Relaxed surfaces of MgAlB4 (P6/mmm)

Miller indices refer to the conventional cell with roughly a = 3.0 Å, c = 6.7 Å. A slab's termination, or an adsorbate's site, needn't be the most stable one. Unless it was free, the lattice is the bulk crystal's, which may come from another functional.

A (0001) slab (4 Al, 16 B and 4 Mg atoms), relaxed in RPBE:
24
Lattice="3.0594 0 0 0 5.2991 0 0 0 27.9206" pbc="T T F"
Mg 0 0 7.239
B 1.53 0.904 8.965
B 0 1.774 8.969
B 0 3.526 8.969
B 1.53 4.395 8.965
Al 0 0 10.538
Al 1.53 2.65 10.508
B 1.53 0.883 12.141
B 0 1.768 12.139
B 0 3.531 12.139
B 1.53 4.416 12.141
Mg 0 0 13.96
Mg 1.53 2.65 13.961
B 1.53 0.881 15.782
B 0 1.767 15.78
B 0 3.533 15.78
B 1.53 4.418 15.782
Al 0 0 17.413
Al 1.53 2.65 17.382
B 1.53 0.876 18.952
B 0 1.746 18.956
B 0 3.553 18.956
B 1.53 4.423 18.952
Mg 1.53 2.65 20.681

A (0001) slab with H added as an adsorbate (8 Al, 32 B, 1 H and 8 Mg atoms), relaxed in RPBE with the first 38 atoms held:
49
Lattice="3.0594 5.2991 0 -3.0594 5.2991 0 0 0 27.9206" pbc="T T F"
Mg 0 0 5.989
Mg 0 5.299 5.989
B 0 1.774 7.719
B 0 3.526 7.719
B -1.53 4.395 7.715
B 1.53 4.395 7.715
B -1.53 6.203 7.715
B 1.53 6.203 7.715
B 0 7.073 7.719
B 0 8.825 7.719
Al 0 0 9.288
Al -1.53 2.65 9.258
Al 1.53 2.65 9.258
Al 0 5.299 9.288
B 0 1.768 10.889
B 0 3.531 10.889
B -1.53 4.416 10.891
B 1.53 4.416 10.891
B -1.53 6.182 10.891
B 1.53 6.182 10.891
B 0 7.068 10.889
B 0 8.83 10.889
Mg 0 0 12.71
Mg -1.53 2.65 12.711
Mg 1.53 2.65 12.711
Mg 0 5.299 12.71
B 0 1.767 14.53
B 0 3.533 14.53
B -1.53 4.418 14.532
B 1.53 4.418 14.532
B -1.53 6.18 14.532
B 1.53 6.18 14.532
B 0 7.066 14.53
B 0 8.832 14.53
Al -1.53 2.65 16.132
Al 1.53 2.65 16.132
Al 0 0 16.163
Al 0 5.299 16.163
B 0 1.747 17.641
B 0 3.553 17.642
B -1.527 4.428 17.708
B 1.527 4.428 17.709
B -1.533 6.17 17.708
B 1.533 6.171 17.708
B 0 7.042 17.747
B 0 8.856 17.748
Mg -1.417 2.65 19.335
Mg 1.417 2.65 19.335
H 0 2.65 20.639

A (0001) slab with H added as an adsorbate (8 Al, 32 B, 1 H and 8 Mg atoms), relaxed in RPBE with the first 38 atoms held:
49
Lattice="3.0594 5.2991 0 -3.0594 5.2991 0 0 0 27.9206" pbc="T T F"
Mg 0 0 5.989
Mg 0 5.299 5.989
B 0 1.774 7.719
B 0 3.526 7.719
B -1.53 4.395 7.715
B 1.53 4.395 7.715
B -1.53 6.203 7.715
B 1.53 6.203 7.715
B 0 7.073 7.719
B 0 8.825 7.719
Al 0 0 9.288
Al -1.53 2.65 9.258
Al 1.53 2.65 9.258
Al 0 5.299 9.288
B 0 1.768 10.889
B 0 3.531 10.889
B -1.53 4.416 10.891
B 1.53 4.416 10.891
B -1.53 6.182 10.891
B 1.53 6.182 10.891
B 0 7.068 10.889
B 0 8.83 10.889
Mg 0 0 12.71
Mg -1.53 2.65 12.711
Mg 1.53 2.65 12.711
Mg 0 5.299 12.71
B 0 1.767 14.53
B 0 3.533 14.53
B -1.53 4.418 14.532
B 1.53 4.418 14.532
B -1.53 6.18 14.532
B 1.53 6.18 14.532
B 0 7.066 14.53
B 0 8.832 14.53
Al -1.53 2.65 16.132
Al 1.53 2.65 16.132
Al 0 0 16.163
Al 0 5.299 16.163
B 0.006 1.744 17.698
B 0.006 3.555 17.698
B -1.53 4.436 17.71
B 1.53 4.425 17.698
B -1.53 6.173 17.698
B 1.53 6.163 17.71
B -0.006 7.043 17.698
B -0.006 8.854 17.698
Mg -1.53 2.65 19.272
Mg 1.53 2.65 19.368
H 1.53 2.651 21.127

A (0001) slab with OH added as an adsorbate (8 Al, 32 B, 1 H, 8 Mg and 1 O atoms), relaxed in RPBE with the first 38 atoms held:
50
Lattice="3.0594 5.2991 0 -3.0594 5.2991 0 0 0 27.9206" pbc="T T F"
Mg 0 0 5.989
Mg 0 5.299 5.989
B 0 1.774 7.719
B 0 3.526 7.719
B -1.53 4.395 7.715
B 1.53 4.395 7.715
B -1.53 6.203 7.715
B 1.53 6.203 7.715
B 0 7.073 7.719
B 0 8.825 7.719
Al 0 0 9.288
Al -1.53 2.65 9.258
Al 1.53 2.65 9.258
Al 0 5.299 9.288
B 0 1.768 10.889
B 0 3.531 10.889
B -1.53 4.416 10.891
B 1.53 4.416 10.891
B -1.53 6.182 10.891
B 1.53 6.182 10.891
B 0 7.068 10.889
B 0 8.83 10.889
Mg 0 0 12.71
Mg -1.53 2.65 12.711
Mg 1.53 2.65 12.711
Mg 0 5.299 12.71
B 0 1.767 14.53
B 0 3.533 14.53
B -1.53 4.418 14.532
B 1.53 4.418 14.532
B -1.53 6.18 14.532
B 1.53 6.18 14.532
B 0 7.066 14.53
B 0 8.832 14.53
Al -1.53 2.65 16.132
Al 1.53 2.65 16.132
Al 0 0 16.163
Al 0 5.299 16.163
B 0 1.747 17.644
B 0 3.552 17.649
B -1.528 4.429 17.707
B 1.528 4.429 17.707
B -1.533 6.17 17.706
B 1.532 6.17 17.706
B 0 7.041 17.75
B 0 8.857 17.75
Mg -1.433 2.65 19.34
Mg 1.433 2.65 19.34
O 0 2.696 20.747
H 0 2.237 21.596
